Relaxed structures from a DFT study of these cases:
- Ge in place of one Rh atom in the top plane of the Rh(100) surface
- Ge in place of one Rh atom 1.8 Å below the Rh(100) surface
- Ge in place of one Rh atom 3.7 Å below the Rh(100) surface

They can include metastable forms, forms that only their symmetry keeps from distorting, and reference structures, such as a clean host or a free molecule. Many lattices were held, and may come from another functional. Learned potentials proposed many of the starting structures, and made any amorphous part.

A slab (1 Ge and 47 Rh atoms), relaxed in rev-vdW-DF2 with the first 16 atoms held:
48
Lattice="7.6136 0 0 0 7.6136 0 0 0 23" pbc="T T F"
Rh 1.903 0 5.5
Rh 5.71 0 5.5
Rh 0 1.903 5.5
Rh 3.807 1.903 5.5
Rh 1.903 3.807 5.5
Rh 5.71 3.807 5.5
Rh 0 5.71 5.5
Rh 3.807 5.71 5.5
Rh 0 0 7.403
Rh 3.807 0 7.403
Rh 1.903 1.903 7.403
Rh 5.71 1.903 7.403
Rh 0 3.807 7.403
Rh 3.807 3.807 7.403
Rh 1.903 5.71 7.403
Rh 5.71 5.71 7.403
Rh 1.903 0.005 9.301
Rh 5.71 0.006 9.295
Rh 3.813 1.903 9.295
Rh 7.607 1.903 9.295
Rh 1.903 3.802 9.301
Rh 5.71 3.801 9.295
Rh 3.812 5.71 9.301
Rh 7.608 5.71 9.301
Rh 0.001 -0.001 11.216
Rh 3.806 -0.001 11.216
Rh 1.903 1.904 11.195
Rh 5.71 1.904 11.235
Rh 0.001 3.808 11.216
Rh 3.806 3.808 11.216
Rh 1.903 5.71 11.222
Rh 5.71 5.71 11.195
Rh 1.904 0 13.118
Rh 0.006 1.904 13.121
Rh 3.801 1.903 13.121
Rh 1.903 3.807 13.118
Rh 5.71 3.813 13.121
Rh 0 5.71 13.118
Rh 3.807 5.71 13.118
Rh 5.71 7.608 13.121
Rh 1.904 1.904 14.94
Rh 5.71 5.71 14.94
Rh 5.71 1.903 14.952
Rh 0.003 3.81 14.959
Rh 3.804 3.81 14.959
Ge 1.903 5.711 15.021
Rh 0.003 7.611 14.959
Rh 3.804 7.611 14.959

A slab (1 Ge and 47 Rh atoms), relaxed in rev-vdW-DF2 with the first 16 atoms held:
48
Lattice="7.6136 0 0 0 7.6136 0 0 0 23" pbc="T T F"
Rh 1.903 0 5.5
Rh 5.71 0 5.5
Rh 0 1.903 5.5
Rh 3.807 1.903 5.5
Rh 1.903 3.807 5.5
Rh 5.71 3.807 5.5
Rh 0 5.71 5.5
Rh 3.807 5.71 5.5
Rh 0 0 7.403
Rh 3.807 0 7.403
Rh 1.903 1.903 7.403
Rh 5.71 1.903 7.403
Rh 0 3.807 7.403
Rh 3.807 3.807 7.403
Rh 1.903 5.71 7.403
Rh 5.71 5.71 7.403
Rh 1.904 0 9.295
Rh 5.71 0 9.295
Rh 0 1.903 9.296
Rh 3.807 1.903 9.287
Rh 1.904 3.807 9.295
Rh 5.71 3.807 9.295
Rh 0 5.71 9.287
Rh 3.807 5.71 9.296
Rh 1.905 1.903 11.215
Rh 5.709 1.903 11.215
Rh 0 3.808 11.215
Rh 3.807 3.811 11.212
Rh 1.907 5.71 11.212
Rh 5.707 5.71 11.212
Rh 0 7.612 11.215
Rh 3.807 7.61 11.212
Ge 0 1.904 13.13
Rh 3.807 1.903 13.12
Rh 1.908 3.812 13.115
Rh 5.706 3.812 13.115
Rh 0 5.71 13.12
Rh 3.807 5.71 13.133
Rh 1.908 7.609 13.115
Rh 5.706 7.609 13.115
Rh 0 0.016 14.937
Rh 1.888 1.903 14.937
Rh 5.726 1.903 14.937
Rh 0 3.791 14.937
Rh 3.807 0.001 14.956
Rh 3.807 3.806 14.956
Rh 1.903 5.71 14.956
Rh 5.711 5.71 14.956

A slab (1 Ge and 47 Rh atoms), relaxed in rev-vdW-DF2 with the first 16 atoms held:
48
Lattice="7.6136 0 0 0 7.6136 0 0 0 23" pbc="T T F"
Rh 1.903 0 5.5
Rh 5.71 0 5.5
Rh 0 1.903 5.5
Rh 3.807 1.903 5.5
Rh 1.903 3.807 5.5
Rh 5.71 3.807 5.5
Rh 0 5.71 5.5
Rh 3.807 5.71 5.5
Rh 0 0 7.403
Rh 3.807 0 7.403
Rh 1.903 1.903 7.403
Rh 5.71 1.903 7.403
Rh 0 3.807 7.403
Rh 3.807 3.807 7.403
Rh 1.903 5.71 7.403
Rh 5.71 5.71 7.403
Rh 1.902 0 9.293
Rh 5.712 0 9.293
Rh 0 1.901 9.301
Rh 3.807 1.905 9.293
Rh 1.905 3.807 9.301
Rh 5.708 3.807 9.301
Rh 0 5.712 9.301
Rh 3.807 5.709 9.293
Rh 0 0 11.219
Rh 3.807 0 11.227
Rh 1.917 1.889 11.217
Rh 5.696 1.889 11.217
Ge 0 3.807 11.204
Rh 3.807 3.807 11.219
Rh 1.918 5.724 11.217
Rh 5.696 5.724 11.217
Rh 1.901 0 13.134
Rh 5.713 0 13.134
Rh 0 1.915 13.128
Rh 3.807 1.906 13.134
Rh 1.891 3.807 13.128
Rh 5.722 3.807 13.128
Rh 0 5.698 13.128
Rh 3.807 5.708 13.134
Rh 0 0 14.958
Rh 3.807 0 14.952
Rh 1.906 1.901 14.962
Rh 5.708 1.901 14.962
Rh 0 3.807 14.961
Rh 3.807 3.807 14.958
Rh 1.906 5.713 14.962
Rh 5.708 5.713 14.962
